Relaxed point defects in In2SnO5 (Pnma)

Each is one defect in a periodic cell, named by the atoms that it adds and removes. Nearby atoms may have rearranged, and its site needn't be the most stable one. Unless it was free, the lattice is the bulk crystal's, which may come from another functional.

Ir in place of one In atom (In31IrO80Sn16), loosely relaxed in r2SCAN:
128
Lattice="7.239 -7.3509 0 7.239 7.3509 0 0 0 15.129" pbc="T T T"
O 8.268 -4.594 0.093
O 1.029 -0.922 0.095
O 8.27 -0.923 0.122
O 8.269 2.756 0.122
O 4.138 -0.919 0.614
O 11.369 -0.927 0.613
O 4.142 2.757 0.614
O 11.367 2.765 0.613
Sn 4.495 -2.751 1.096
Sn 11.735 -2.761 1.097
Sn 4.501 0.919 1.101
Sn 11.718 0.919 1.093
In 7.899 -6.434 1.377
In 7.905 -2.758 1.378
In 7.898 0.916 1.394
In 7.905 4.591 1.378
O 2.797 -2.762 2.312
O 10.036 -2.753 2.312
O 2.797 0.919 2.302
O 10.03 0.919 2.313
O 5.807 -2.76 2.616
O 5.822 0.918 2.61
O 13.046 0.92 2.596
O 5.808 4.596 2.617
O 7.892 -4.593 2.759
O 7.891 -0.929 2.783
O 7.891 2.764 2.783
O 7.891 6.429 2.761
In 9.793 -4.593 3.61
In 2.555 -0.918 3.609
In 9.788 -0.907 3.637
In 9.786 2.747 3.637
In 6.165 -4.593 3.915
In 6.176 -0.927 3.946
In 13.402 -0.918 3.916
In 6.176 2.766 3.946
O 4.277 -0.924 4.782
O 11.515 -0.895 4.796
O 11.515 2.734 4.794
O 4.276 2.76 4.781
O 2.197 0.918 4.919
O 9.404 0.918 4.947
O 9.444 -2.761 4.962
O 9.442 4.599 4.962
O 6.447 -6.431 5.219
O 6.432 -2.792 5.282
O 6.416 0.918 5.251
O 6.431 4.628 5.28
In 4.273 -2.768 6.162
In 11.512 -2.749 6.161
In 4.324 0.916 6.168
In 11.596 0.92 6.227
Sn 8.13 -6.434 6.427
Sn 8.14 -2.777 6.486
Sn 8.116 0.917 6.473
Sn 8.136 4.609 6.485
O 7.731 -0.936 6.929
O 7.729 2.769 6.929
O 7.84 -4.614 7.026
O 7.836 6.448 7.023
O 4.697 -0.972 7.438
O 4.696 2.806 7.437
O 4.68 -4.527 7.463
O 11.918 -0.985 7.46
O 2.638 0.916 7.628
O 9.833 -2.753 7.694
O 9.846 0.918 7.668
O 9.83 4.587 7.694
O 6.498 -6.433 8.012
O 6.682 0.916 8.169
O 6.908 -2.789 8.42
O 6.903 4.623 8.416
Sn 6.381 -4.633 8.713
Sn 6.373 -0.932 8.673
Sn 6.372 2.764 8.672
Sn 6.379 6.468 8.711
In 2.965 -0.902 8.946
In 2.967 2.736 8.947
In 10.21 -0.923 8.969
In 10.208 2.759 8.97
O 8.077 -0.874 9.882
O 8.075 2.709 9.883
O 8.076 -4.783 9.956
O 0.835 -0.734 9.955
O 5.024 -4.587 10.182
O 5.029 -0.912 10.163
O 12.264 -0.929 10.183
O 5.028 2.745 10.162
O 10.18 -2.773 10.348
O 2.938 -2.745 10.349
O 2.923 0.916 10.32
O 10.215 0.917 10.346
In 8.271 -2.769 11.137
In 8.267 4.602 11.138
Ir 1.09 0.918 11.237
In 8.305 0.916 11.198
In 4.667 -2.754 11.507
In 4.656 0.916 11.487
In 11.939 0.916 11.5
In 4.668 4.586 11.507
O 6.591 -6.433 12.332
O 6.581 -2.757 12.332
O 6.563 0.916 12.343
O 6.58 4.592 12.334
O 8.606 -4.726 12.47
O 8.639 -0.927 12.519
O 1.367 -0.789 12.468
O 8.639 2.759 12.518
O 4.419 -0.916 12.797
O 11.672 -0.921 12.815
O 4.421 2.75 12.797
O 11.67 2.754 12.814
In 6.558 -4.611 13.717
In 6.573 -0.915 13.726
In 6.573 2.752 13.727
In 6.56 6.448 13.719
Sn 2.711 -0.895 13.984
Sn 9.968 -0.923 14.017
Sn 2.714 2.733 13.983
Sn 9.966 2.761 14.015
O 10.302 -2.775 14.461
O 3.062 -2.738 14.459
O 3.092 0.919 14.516
O 10.302 0.919 14.505
O 6.195 -2.758 15
O 6.202 0.917 15.006
O 13.42 0.919 15.006
O 6.195 4.593 15.001

Ir in place of one In atom (In31IrO80Sn16, charge +2, atomic moments summing to 1.9 μB), loosely relaxed in r2SCAN:
128
Lattice="7.239 -7.3509 0 7.239 7.3509 0 0 0 15.129" pbc="T T T"
O 8.19 -4.562 0.03
O 1.025 -0.979 0.04
O 8.316 -0.853 0.126
O 8.316 2.741 0.102
O 4.507 -4.572 0.436
O 11.436 -0.931 0.551
O 4.044 -0.913 0.686
O 4.003 2.759 0.692
Sn 11.735 -2.767 1.089
Sn 4.476 -2.744 1.14
Sn 4.483 0.927 1.102
Sn 11.75 0.92 1.054
In 7.921 -6.446 1.335
In 7.934 -2.698 1.389
In 7.889 0.934 1.386
In 7.919 4.559 1.374
O 10.042 -2.692 2.287
O 2.77 0.905 2.331
O 10.088 0.98 2.279
O 10.032 4.506 2.316
O 13.107 0.922 2.538
O 5.796 0.917 2.617
O 5.829 4.6 2.594
O 7.916 -4.555 2.72
O 5.78 -2.752 2.66
O 7.918 6.415 2.732
O 7.898 -0.898 2.775
O 7.887 2.736 2.775
In 9.828 -4.599 3.554
In 2.542 -0.919 3.631
In 9.823 -0.856 3.581
In 9.761 2.728 3.679
In 6.173 -4.592 3.875
In 6.158 -0.916 3.916
In 13.435 -0.903 3.892
In 6.189 2.754 3.94
O 4.258 -0.926 4.792
O 11.549 -0.846 4.752
O 11.519 2.716 4.793
O 4.3 2.766 4.755
O 9.543 -2.743 4.878
O 9.351 0.865 4.945
O 2.21 1.002 5.029
O 9.434 4.595 4.964
O 6.487 -6.37 5.223
O 6.48 -2.796 5.258
O 6.402 0.854 5.269
O 6.444 4.652 5.265
In 4.242 -2.772 6.131
In 11.573 -2.73 6.119
In 4.31 0.924 6.164
In 11.597 0.93 6.197
Sn 8.234 -2.772 6.321
Sn 8.099 -6.346 6.516
Sn 8.075 0.848 6.501
Sn 8.122 4.614 6.495
O 7.725 2.744 6.888
O 7.886 6.481 7.037
O 7.696 -1.065 7.08
O 7.774 -4.459 7.201
O 4.707 -1.034 7.447
O 11.915 -0.963 7.419
O 4.697 2.81 7.406
O 4.697 -4.477 7.451
O 9.851 -2.746 7.642
O 9.838 0.906 7.639
O 9.809 4.571 7.699
O 2.627 0.961 7.751
O 6.501 -6.416 8.009
O 6.648 0.896 8.131
O 6.88 4.622 8.37
Sn 6.371 2.755 8.639
Sn 6.307 -4.623 8.749
Sn 6.352 -0.942 8.727
Sn 13.587 -0.888 8.671
In 2.981 -0.937 8.923
In 3.005 2.792 8.929
In 10.181 -0.922 8.95
In 10.183 2.728 8.958
O 6.523 -2.792 9.43
O 8.089 -0.813 9.863
O 8.058 2.72 9.868
O 8.005 -4.921 9.986
O 0.791 -0.72 9.962
O 12.23 -0.977 10.144
O 4.993 2.721 10.132
O 4.905 -4.772 10.169
O 4.931 -0.71 10.153
O 10.116 -2.823 10.328
O 2.974 -2.721 10.326
O 10.167 0.865 10.331
O 2.839 0.913 10.467
In 8.181 -2.765 11.089
In 8.295 4.584 11.132
Ir 1.101 0.886 11.25
In 8.292 0.914 11.19
In 4.789 -2.758 11.356
In 11.891 0.864 11.476
In 4.651 4.57 11.481
In 4.665 0.94 11.552
O 6.663 -6.559 12.128
O 6.589 4.633 12.313
O 8.719 -4.813 12.369
O 6.589 -2.833 12.425
O 1.49 -0.795 12.418
O 6.586 0.948 12.371
O 8.618 -0.933 12.516
O 8.648 2.794 12.486
O 4.474 -0.935 12.814
O 11.677 -0.915 12.789
O 11.694 2.718 12.768
O 4.429 2.768 12.808
In 6.593 -0.886 13.739
In 6.594 2.748 13.722
In 6.526 6.36 13.752
In 6.337 -4.486 13.941
Sn 9.922 -4.618 13.984
Sn 2.769 -0.924 13.999
Sn 9.968 -0.908 14.003
Sn 9.987 2.761 13.957
O 10.289 -2.77 14.434
O 3.093 -2.775 14.515
O 3.071 0.916 14.507
O 10.364 0.942 14.493
O 13.461 0.849 14.893
O 6.175 0.948 15.023
O 6.187 4.521 14.992
O 6.214 -2.584 15.087

Ir in place of one In atom (In31IrO80Sn16, charge +4, atomic moments summing to 1.8 μB), loosely relaxed in r2SCAN:
128
Lattice="7.239 -7.3509 0 7.239 7.3509 0 0 0 15.129" pbc="T T T"
O 8.341 -0.844 0.125
O 8.338 2.708 0.114
O 4.5 -4.559 0.436
O 11.719 -0.932 0.412
O 3.992 -0.887 0.69
O 4.004 2.739 0.688
Sn 11.787 0.924 1.045
Sn 11.729 -2.768 1.105
Sn 4.483 -2.72 1.131
In 8.02 -6.441 1.249
Sn 4.488 0.924 1.176
In 7.924 -2.663 1.396
In 7.9 0.927 1.4
In 7.91 4.528 1.382
O 2.811 -2.855 2.286
O 10.062 -2.647 2.286
O 10.122 0.924 2.256
O 2.815 0.926 2.415
O 13.13 0.917 2.527
O 5.826 -2.748 2.629
O 5.839 0.919 2.633
O 5.836 4.596 2.602
O 7.954 -4.568 2.669
O 7.955 6.417 2.681
O 7.916 -0.888 2.786
O 7.915 2.733 2.776
In 9.808 -4.589 3.612
In 2.573 -0.913 3.615
In 9.822 -0.858 3.621
In 9.821 2.703 3.614
In 6.22 -4.62 3.846
In 13.455 -0.893 3.847
In 6.198 -0.922 3.937
In 6.197 2.763 3.926
O 11.565 -0.861 4.749
O 11.566 2.702 4.747
O 4.302 -0.926 4.778
O 4.304 2.768 4.772
O 9.512 -2.754 4.923
O 9.518 4.588 4.906
O 9.374 0.924 4.952
O 2.224 0.928 5.075
O 6.51 -6.426 5.215
O 6.498 -2.829 5.275
O 6.424 0.919 5.257
O 6.492 4.651 5.256
In 4.309 -2.792 6.084
In 11.541 -2.733 6.084
In 4.347 0.923 6.169
In 11.592 0.925 6.152
Sn 8.212 -2.787 6.407
Sn 8.216 4.613 6.381
Sn 8.089 -6.434 6.535
Sn 8.068 0.921 6.497
O 7.717 -0.998 7.014
O 7.707 2.839 7.014
O 7.806 6.374 7.146
O 7.84 -4.551 7.195
O 4.683 -4.504 7.411
O 4.714 -1.061 7.422
O 11.912 -1.02 7.399
O 4.705 2.894 7.433
O 9.836 0.919 7.622
O 9.829 -2.731 7.694
O 9.831 4.563 7.667
O 2.643 0.9 7.771
O 6.454 -6.439 8.006
O 6.523 0.923 8.048
Sn 6.28 -4.621 8.702
Sn 6.362 -0.932 8.666
Sn 13.516 -0.917 8.665
Sn 6.366 2.776 8.677
In 3.027 -0.975 8.893
In 10.166 -0.889 8.929
In 10.167 2.724 8.928
In 3.013 2.794 8.917
O 6.888 -2.8 9.069
O 6.918 4.641 9.088
O 8.074 -0.723 9.84
O 8.084 2.559 9.842
O 0.752 -0.476 9.945
O 7.886 -5.005 10.068
O 12.15 -0.93 10.136
O 4.893 -4.595 10.152
O 4.965 -0.835 10.153
O 4.975 2.685 10.162
O 2.844 -2.653 10.342
O 10.191 0.908 10.315
O 10.056 -2.883 10.377
O 2.838 0.97 10.427
In 8.106 -2.604 10.993
In 8.151 4.437 11.026
In 8.316 0.918 11.222
Ir 1.099 0.867 11.257
In 4.642 -2.729 11.47
In 4.668 0.919 11.509
In 11.888 0.924 11.454
In 4.633 4.572 11.465
O 6.654 -6.677 12.065
O 1.621 -0.669 12.338
O 6.561 4.652 12.333
O 8.797 -5.08 12.43
O 6.57 -2.837 12.356
O 6.569 0.942 12.37
O 8.594 -0.919 12.511
O 8.628 2.769 12.5
O 11.641 -0.896 12.744
O 4.426 -0.851 12.843
O 4.374 2.695 12.829
O 11.683 2.725 12.763
In 6.59 -0.843 13.742
In 6.591 2.708 13.739
In 6.331 6.303 13.884
In 6.295 -4.406 13.978
Sn 2.727 -0.897 14.044
Sn 9.965 -0.902 13.978
Sn 9.973 2.757 13.982
Sn 2.731 2.739 14.075
O 3.167 -2.76 14.418
O 10.377 -2.741 14.424
O 10.405 0.93 14.495
O 2.678 0.917 14.778
O 13.542 0.934 14.858
O 6.143 0.932 15.04
O 6.168 4.392 15.014
O 8.177 -4.382 15.092
O 6.175 -2.511 15.055
O 8.175 6.245 15.091

Ir in place of one In atom (In31IrO80Sn16, charge +1, atomic moments summing to 0.9 μB), loosely relaxed in r2SCAN:
128
Lattice="7.239 -7.3509 0 7.239 7.3509 0 0 0 15.129" pbc="T T T"
O 8.219 -4.611 0.016
O 1.045 -0.928 0.083
O 8.287 -0.893 0.116
O 8.294 2.741 0.111
O 11.597 2.763 0.474
O 4.108 -0.924 0.646
O 11.342 -0.932 0.618
O 4.049 2.754 0.668
Sn 4.478 -2.757 1.125
Sn 11.741 -2.766 1.079
Sn 4.501 0.918 1.087
Sn 11.728 0.913 1.07
In 7.9 -6.45 1.355
In 7.924 -2.736 1.369
In 7.892 0.925 1.38
In 7.925 4.578 1.366
O 2.795 -2.814 2.325
O 10.033 -2.737 2.284
O 2.785 0.895 2.306
O 10.054 0.972 2.293
O 5.785 -2.761 2.644
O 5.806 0.915 2.612
O 13.065 0.922 2.573
O 5.81 4.6 2.604
O 7.902 -4.581 2.717
O 7.895 -0.918 2.767
O 7.882 2.754 2.777
O 7.9 6.421 2.756
In 9.827 -4.612 3.546
In 2.541 -0.915 3.629
In 9.817 -0.875 3.575
In 9.756 2.733 3.678
In 6.16 -4.593 3.882
In 6.159 -0.918 3.912
In 13.416 -0.909 3.908
In 6.181 2.759 3.938
O 4.26 -0.923 4.791
O 11.531 -0.858 4.772
O 4.292 2.75 4.765
O 11.508 2.725 4.804
O 9.533 -2.755 4.875
O 9.345 0.866 4.941
O 2.181 0.99 4.978
O 9.43 4.6 4.97
O 6.465 -6.372 5.228
O 6.475 -2.787 5.252
O 6.403 0.862 5.264
O 6.431 4.64 5.274
In 4.241 -2.765 6.145
In 11.561 -2.742 6.14
In 4.315 0.921 6.17
In 11.602 0.932 6.216
Sn 8.231 -2.769 6.326
Sn 8.101 -6.354 6.492
Sn 8.079 0.857 6.497
Sn 8.122 4.616 6.5
O 7.732 2.749 6.896
O 7.838 6.48 7.009
O 7.695 -1.051 7.061
O 7.758 -4.473 7.152
O 4.715 -1.026 7.447
O 11.914 -0.97 7.441
O 4.688 2.81 7.428
O 4.701 -4.471 7.466
O 9.837 -2.751 7.646
O 9.842 0.913 7.644
O 2.626 0.931 7.682
O 9.809 4.593 7.704
O 6.495 -6.413 8.006
O 6.634 0.907 8.115
O 6.891 4.627 8.381
Sn 6.361 -0.93 8.72
Sn 13.603 -0.881 8.683
Sn 6.375 2.763 8.653
Sn 6.342 -4.621 8.757
In 2.991 -0.906 8.943
In 10.197 -0.914 8.966
In 10.201 2.741 8.971
In 2.979 2.762 8.961
O 6.592 -2.778 9.356
O 8.067 -4.879 9.938
O 8.102 -0.779 9.853
O 8.076 2.716 9.866
O 0.801 -0.71 9.976
O 5.026 2.75 10.15
O 4.936 -4.735 10.182
O 12.261 -0.951 10.162
O 4.953 -0.738 10.158
O 10.141 -2.776 10.325
O 2.969 -2.713 10.332
O 10.196 0.883 10.348
O 2.89 0.975 10.389
In 8.191 -2.767 11.051
In 8.295 4.586 11.141
In 8.307 0.92 11.205
Ir 1.118 0.896 11.253
In 4.773 -2.757 11.381
In 4.656 0.943 11.537
In 11.929 0.878 11.495
In 4.659 4.586 11.488
O 6.639 -6.495 12.271
O 6.59 4.607 12.311
O 8.731 -4.792 12.359
O 6.602 -2.839 12.389
O 6.576 0.932 12.363
O 8.616 -0.941 12.508
O 1.415 -0.82 12.473
O 8.65 2.784 12.5
O 4.46 -0.965 12.801
O 11.673 -0.926 12.804
O 11.679 2.747 12.787
O 4.443 2.78 12.806
In 6.584 -0.917 13.729
In 6.591 2.755 13.716
In 6.587 6.417 13.703
In 6.411 -4.577 13.832
Sn 2.758 -0.922 13.992
Sn 9.959 -0.923 13.998
Sn 2.704 2.725 13.971
Sn 9.987 2.759 13.983
O 10.285 -2.781 14.446
O 3.023 -2.763 14.544
O 3.151 0.911 14.455
O 10.328 0.923 14.486
O 6.207 -2.685 15.048
O 6.194 0.937 15.012
O 13.429 0.856 14.964
O 6.199 4.573 14.99

Ir in place of one In atom (In31IrO80Sn16, charge +3, atomic moments summing to 2.8 μB), loosely relaxed in r2SCAN:
128
Lattice="7.239 -7.3509 0 7.239 7.3509 0 0 0 15.129" pbc="T T T"
O 8.211 -4.538 0.002
O 8.319 -0.866 0.123
O 8.311 2.737 0.11
O 11.701 2.775 0.421
O 11.584 -0.924 0.453
O 4.011 -0.921 0.727
O 4.023 2.766 0.705
Sn 4.493 -2.753 1.121
Sn 11.725 -2.751 1.107
Sn 4.49 0.924 1.112
Sn 11.745 0.925 1.056
In 7.924 -6.435 1.326
In 7.928 -2.696 1.379
In 7.89 0.929 1.387
In 7.916 4.55 1.374
O 10.041 -2.663 2.294
O 2.768 0.925 2.33
O 10.088 0.937 2.271
O 10.044 4.489 2.289
O 13.105 0.919 2.536
O 5.817 -2.756 2.629
O 5.8 0.922 2.621
O 5.818 4.606 2.61
O 7.922 -4.562 2.704
O 7.925 6.406 2.703
O 7.897 -0.889 2.775
O 7.892 2.739 2.77
In 9.808 -4.598 3.579
In 2.573 -0.907 3.579
In 9.796 -0.865 3.623
In 9.793 2.71 3.628
In 6.192 -4.601 3.874
In 6.177 -0.911 3.921
In 13.43 -0.904 3.872
In 6.174 2.759 3.915
O 4.282 -0.92 4.772
O 11.539 -0.861 4.759
O 11.539 2.704 4.766
O 4.282 2.761 4.768
O 9.498 -2.755 4.916
O 9.349 0.921 4.946
O 9.497 4.597 4.909
O 2.197 0.922 5.023
O 6.486 -6.427 5.215
O 6.472 -2.804 5.276
O 6.409 0.919 5.255
O 6.47 4.643 5.265
In 4.286 -2.775 6.101
In 11.523 -2.741 6.098
In 4.328 0.92 6.166
In 11.594 0.922 6.178
Sn 8.201 -2.783 6.4
Sn 8.199 4.618 6.392
Sn 8.09 -6.433 6.511
Sn 8.061 0.92 6.496
O 7.717 -0.997 7.015
O 7.708 2.835 7.006
O 7.798 -4.552 7.142
O 7.788 6.387 7.127
O 4.671 -4.486 7.424
O 4.705 -1.045 7.433
O 11.908 -1.024 7.412
O 4.7 2.876 7.428
O 9.835 0.921 7.623
O 9.82 -2.75 7.683
O 2.632 0.916 7.73
O 9.816 4.587 7.675
O 6.431 -6.434 7.989
O 6.538 0.915 8.054
Sn 6.289 -4.619 8.694
Sn 6.365 -0.938 8.674
Sn 13.526 -0.901 8.686
Sn 6.36 2.767 8.673
In 3.009 -0.941 8.929
In 10.169 -0.896 8.934
In 10.169 2.738 8.939
In 3.007 2.77 8.93
O 6.918 -2.805 9.043
O 6.906 4.634 9.028
O 8.083 -0.73 9.845
O 8.079 2.572 9.841
O 7.953 -5.022 9.997
O 0.733 -0.533 9.977
O 12.144 -0.929 10.141
O 4.917 -4.595 10.152
O 4.988 -0.852 10.162
O 4.976 2.681 10.156
O 2.855 -2.668 10.343
O 10.195 0.922 10.321
O 10.077 -2.865 10.354
O 2.873 0.905 10.425
In 8.136 -2.628 11.001
In 8.14 4.491 10.982
In 8.314 0.924 11.221
Ir 1.106 0.898 11.259
In 11.906 0.916 11.45
In 4.66 -2.745 11.463
In 4.668 0.916 11.537
In 4.644 4.582 11.465
O 6.637 -6.495 12.155
O 6.593 -2.873 12.342
O 6.583 4.7 12.318
O 8.798 -4.962 12.404
O 1.567 -0.623 12.39
O 6.57 0.928 12.376
O 8.601 -0.928 12.507
O 8.6 2.79 12.491
O 4.455 -0.937 12.823
O 11.648 -0.896 12.764
O 11.656 2.733 12.759
O 4.442 2.776 12.818
In 6.597 -0.88 13.736
In 6.585 2.742 13.729
In 6.402 6.363 13.824
In 6.351 -4.505 13.899
Sn 2.752 -0.911 14.029
Sn 9.963 -0.903 13.985
Sn 2.742 2.742 14.031
Sn 9.953 2.761 13.962
O 3.109 -2.767 14.462
O 10.304 -2.75 14.453
O 10.338 0.938 14.502
O 3.082 0.917 14.551
O 13.475 0.898 14.904
O 6.203 -2.598 15.032
O 6.175 0.928 15.028
O 6.185 4.486 15.007
O 0.99 -0.985 15.124

Ir in place of one In atom (In31IrO80Sn16, charge +4, atomic moments summing to 1.8 μB), loosely relaxed in HSE06:
128
Lattice="7.239 -7.3509 0 7.239 7.3509 0 0 0 15.129" pbc="T T T"
O 8.34 -0.838 0.123
O 8.333 2.707 0.11
O 4.492 -4.556 0.449
O 11.718 -0.932 0.425
O 3.997 -0.883 0.691
O 4.007 2.739 0.692
Sn 11.793 0.924 1.041
Sn 11.727 -2.769 1.106
Sn 4.479 -2.714 1.13
Sn 4.482 0.925 1.185
In 8.007 -6.44 1.257
In 7.927 -2.661 1.395
In 7.901 0.929 1.399
In 7.908 4.527 1.382
O 10.064 -2.644 2.288
O 10.134 0.927 2.259
O 10.047 4.495 2.282
O 2.815 0.925 2.423
O 13.146 0.924 2.511
O 5.826 -2.739 2.615
O 5.834 0.924 2.629
O 5.841 4.597 2.587
O 7.959 -4.561 2.678
O 7.959 6.419 2.69
O 7.918 -0.885 2.788
O 7.916 2.728 2.777
In 9.806 -4.592 3.623
In 2.571 -0.91 3.622
In 9.823 -0.854 3.616
In 9.821 2.703 3.61
In 6.223 -4.616 3.847
In 13.46 -0.89 3.846
In 6.196 -0.92 3.931
In 6.196 2.764 3.921
O 11.571 -0.853 4.734
O 11.567 2.696 4.736
O 4.304 -0.929 4.769
O 4.308 2.77 4.765
O 9.527 -2.753 4.941
O 9.531 4.591 4.917
O 9.36 0.924 4.954
O 2.222 0.932 5.091
O 6.516 -6.424 5.223
O 6.505 4.651 5.243
O 6.507 -2.828 5.266
O 6.414 0.916 5.265
In 4.323 -2.796 6.083
In 11.55 -2.731 6.081
In 11.591 0.923 6.134
In 4.331 0.921 6.151
Sn 8.222 -2.79 6.409
Sn 8.226 4.613 6.376
Sn 8.065 0.92 6.497
Sn 8.091 -6.434 6.554
O 7.724 -1.006 7.011
O 7.71 2.845 7.006
O 7.798 6.365 7.134
O 7.824 -4.545 7.188
O 4.694 -4.511 7.402
O 4.722 -1.068 7.421
O 11.918 -1.018 7.385
O 4.72 2.905 7.435
O 9.844 0.92 7.608
O 9.828 -2.732 7.708
O 9.834 4.561 7.672
O 2.661 0.903 7.769
O 6.48 -6.444 8.034
O 6.552 0.923 8.062
Sn 6.276 -4.622 8.703
Sn 6.365 -0.931 8.657
Sn 13.51 -0.923 8.659
Sn 6.378 2.778 8.667
In 3.049 -0.979 8.891
In 10.169 -0.885 8.913
In 10.177 2.716 8.914
In 3.049 2.788 8.925
O 6.862 -2.801 9.089
O 6.909 4.644 9.109
O 8.077 -0.728 9.835
O 8.094 2.556 9.833
O 0.766 -0.447 9.946
O 7.846 -5.031 10.096
O 4.867 -4.591 10.132
O 12.126 -0.945 10.111
O 4.966 -0.83 10.139
O 4.992 2.683 10.151
O 10.183 0.901 10.311
O 10.045 -2.918 10.406
O 2.838 -2.633 10.364
O 2.828 0.987 10.448
In 8.099 -2.573 10.986
In 8.151 4.395 11.024
In 8.314 0.916 11.222
Ir 1.084 0.865 11.253
In 11.877 0.92 11.444
In 4.642 -2.728 11.464
In 4.657 0.92 11.509
In 4.634 4.57 11.46
O 6.645 -6.706 12.007
O 6.563 -2.838 12.34
O 6.564 4.651 12.322
O 8.798 -5.138 12.442
O 1.628 -0.625 12.355
O 6.563 0.95 12.369
O 8.589 -0.911 12.524
O 8.634 2.753 12.508
O 11.64 -0.897 12.746
O 4.422 -0.846 12.849
O 4.36 2.694 12.831
O 11.684 2.723 12.764
In 6.581 -0.832 13.748
In 6.583 2.702 13.743
In 6.325 6.29 13.894
In 6.283 -4.389 13.987
Sn 9.964 -0.902 13.981
Sn 9.973 2.757 13.986
Sn 2.726 -0.892 14.053
Sn 2.732 2.739 14.085
O 3.161 -2.759 14.414
O 10.371 -2.739 14.426
O 10.408 0.93 14.493
O 2.663 0.921 14.795
O 13.546 0.938 14.86
O 6.14 0.933 15.048
O 6.16 4.387 15.01
O 8.175 -4.363 15.082
O 6.166 -2.505 15.052
O 8.171 6.234 15.09

Ir in place of one In atom (In31IrO80Sn16, charge +3, atomic moments summing to 2.8 μB), loosely relaxed in HSE06:
128
Lattice="7.239 -7.3509 0 7.239 7.3509 0 0 0 15.129" pbc="T T T"
O 8.209 -4.544 0.001
O 8.315 -0.863 0.123
O 8.306 2.742 0.109
O 11.671 2.779 0.447
O 11.555 -0.924 0.478
O 4.03 -0.918 0.722
O 4.035 2.769 0.702
Sn 11.721 -2.751 1.106
Sn 4.487 -2.748 1.122
Sn 4.486 0.926 1.115
Sn 11.742 0.925 1.05
In 7.911 -6.432 1.329
In 7.927 -2.699 1.381
In 7.89 0.93 1.388
In 7.914 4.555 1.373
O 10.036 -2.669 2.295
O 2.763 0.924 2.333
O 10.094 0.936 2.279
O 10.037 4.497 2.289
O 13.116 0.922 2.516
O 5.809 -2.751 2.621
O 5.792 0.924 2.618
O 5.815 4.605 2.598
O 7.921 -4.556 2.717
O 7.926 6.402 2.715
O 7.895 -0.89 2.779
O 7.891 2.734 2.773
In 9.801 -4.601 3.591
In 2.566 -0.905 3.59
In 9.795 -0.864 3.62
In 9.79 2.711 3.626
In 6.19 -4.601 3.878
In 6.171 -0.914 3.916
In 13.432 -0.908 3.874
In 6.169 2.754 3.911
O 11.541 -0.855 4.748
O 4.281 -0.924 4.765
O 11.536 2.693 4.757
O 4.283 2.76 4.759
O 9.513 -2.752 4.933
O 9.332 0.917 4.949
O 9.508 4.597 4.925
O 2.195 0.924 5.04
O 6.487 -6.431 5.218
O 6.478 -2.808 5.27
O 6.396 0.912 5.265
O 6.479 4.64 5.255
In 4.292 -2.776 6.107
In 11.533 -2.738 6.101
In 4.312 0.92 6.153
In 11.589 0.917 6.162
Sn 8.209 -2.786 6.398
Sn 8.206 4.617 6.392
Sn 8.085 -6.433 6.525
Sn 8.056 0.916 6.499
O 7.721 -1.007 7.01
O 7.705 2.837 6.995
O 7.78 -4.547 7.128
O 7.777 6.381 7.112
O 4.68 -4.489 7.417
O 4.708 -1.049 7.437
O 11.916 -1.023 7.407
O 4.713 2.884 7.427
O 9.843 0.922 7.612
O 9.818 -2.751 7.692
O 2.644 0.922 7.727
O 9.815 4.587 7.683
O 6.454 -6.437 8.012
O 6.568 0.914 8.071
Sn 6.288 -4.619 8.693
Sn 6.369 -0.939 8.666
Sn 13.528 -0.904 8.689
Sn 6.367 2.766 8.661
In 3.028 -0.939 8.94
In 10.177 -0.893 8.925
In 10.182 2.732 8.932
In 3.036 2.77 8.934
O 6.896 4.632 9.038
O 6.898 -2.807 9.064
O 8.092 -0.734 9.839
O 8.089 2.57 9.831
O 7.936 -5.049 10.005
O 0.726 -0.526 9.99
O 4.899 -4.592 10.134
O 12.124 -0.94 10.122
O 4.987 2.679 10.142
O 4.998 -0.852 10.152
O 10.191 0.921 10.323
O 10.072 -2.89 10.375
O 2.854 -2.654 10.363
O 2.874 0.899 10.429
In 8.134 -2.595 10.993
In 8.139 4.457 10.969
Ir 1.101 0.897 11.249
In 8.313 0.926 11.221
In 11.901 0.917 11.443
In 4.664 -2.744 11.462
In 4.667 0.919 11.526
In 4.646 4.582 11.465
O 6.635 -6.498 12.101
O 6.596 -2.883 12.327
O 6.591 4.709 12.302
O 8.819 -5.006 12.412
O 1.58 -0.573 12.409
O 6.565 0.933 12.371
O 8.596 -0.916 12.523
O 8.599 2.776 12.504
O 4.461 -0.932 12.826
O 11.649 -0.894 12.77
O 11.658 2.739 12.766
O 4.445 2.781 12.819
In 6.594 -0.87 13.741
In 6.58 2.738 13.733
In 6.409 6.358 13.817
In 6.349 -4.492 13.899
Sn 2.758 -0.901 14.031
Sn 9.963 -0.902 13.991
Sn 2.743 2.74 14.03
Sn 9.953 2.766 13.968
O 10.293 -2.751 14.448
O 3.1 -2.759 14.457
O 10.337 0.941 14.497
O 3.094 0.921 14.564
O 13.461 0.903 14.889
O 6.203 -2.604 15.033
O 6.179 0.934 15.038
O 6.18 4.494 15.003
O 0.989 -0.977 15.125
